Relaxed crystal structures

TiSnO3 (R-3), relaxed in PBE:
{"group": "R-3", "cell": {"a": 5.136, "c": 23.269}, "sites": [["Sn", "6c", 0, 0, 0.0947], ["Ti", "6c", 0, 0, 0.3283], ["O", "18f", 0.3577, -0.0002, 0.0463]]}

TiSi2O6 (I4/mmm), relaxed in PBE:
{"group": "I4/mmm", "cell": {"a": 9.332, "c": 9.561}, "sites": [["Ti", "4d", 0, 0.5, 0.25], ["Si", "8i", 0.2417, 0, 0], ["O", "8h", 0.1433, 0.1433, 0], ["O", "16n", 0, 0.3424, 0.1396]]}

TiO2 (Im-3m), relaxed in PBE:
{"group": "Im-3m", "cell": {"a": 10.153}, "sites": [["Ti", "12d", 0.25, 0, 0.5], ["O", "24h", 0, 0.3546, 0.3546]]}

TiO2 (I4132), relaxed in PBE:
{"group": "I4_132", "cell": {"a": 11.067}, "sites": [["Ti", "12c", 0.125, 0, 0.25], ["O", "24h", 0.125, 0.2317, 0.0183]]}

TiO2 (P63/mmc), relaxed in PBE:
{"group": "P6_3/mmc", "cell": {"a": 10.304, "c": 5.975}, "sites": [["Ti", "6h", 0.442, 0.884, 0.25], ["O", "6h", 0.239, 0.478, 0.25], ["O", "6g", 0.5, 0, 0]]}

Hg2Ti5O12 (P-4), relaxed in PBE:
{"group": "P-4", "cell": {"a": 11.109, "c": 7.272}, "sites": [["Ti", "1a", 0, 0, 0], ["Ti", "4h", 0.1867, 0.0439, 0.3818], ["Hg", "2g", 0, 0.5, 0.618], ["O", "4h", 0.1293, 0.0297, 0.1471], ["O", "4h", 0.0984, 0.16, 0.5012], ["O", "4h", 0.3443, 0.0827, 0.3822]]}

Hg3Ti5O12 (P2), relaxed in PBE:
{"group": "P2", "cell": {"a": 11.023, "b": 7.282, "c": 13.369, "beta": 96.34}, "sites": [["Ti", "1a", 0, 0, 0], ["Ti", "2e", 0.1821, 0.3816, 0.961], ["Ti", "2e", 0.9319, 0.6181, 0.8449], ["Hg", "1c", 0.5, 0.3814, 0], ["Hg", "2e", 0.9537, 0.6165, 0.5838], ["O", "2e", 0.1261, 0.147, 0.9728], ["O", "2e", 0.9529, 0.8532, 0.8925], ["O", "2e", 0.0793, 0.5014, 0.8652], ["O", "2e", 0.8258, 0.4972, 0.9194], ["O", "2e", 0.3361, 0.3817, 0.9262], ["O", "2e", 0.8761, 0.618, 0.7138]]}

Hg2Ti5O12 (C2), relaxed in PBE:
{"group": "I2", "cell": {"a": 9.145, "b": 17.4, "c": 14.234, "beta": 108.06}, "sites": [["Ti", "2b", 0, 0.3005, 0.5], ["Ti", "4c", 0.1755, 0.9212, 0.0022], ["Ti", "4c", 0.0541, 0.0504, 0.1178], ["Hg", "4c", 0.0205, 0.1756, 0.3089], ["O", "2a", 0, 0.1031, 0], ["O", "2a", 0, 0.8688, 0], ["O", "4c", 0.2083, -0.0147, 0.1088], ["O", "4c", 0.8891, -0.0136, 0.1042], ["O", "4c", 0.3375, 0.8602, 0.0047], ["O", "4c", 0.1051, 0.11, 0.2266], ["O", "4c", 0.9354, 0.2412, 0.3906]]}
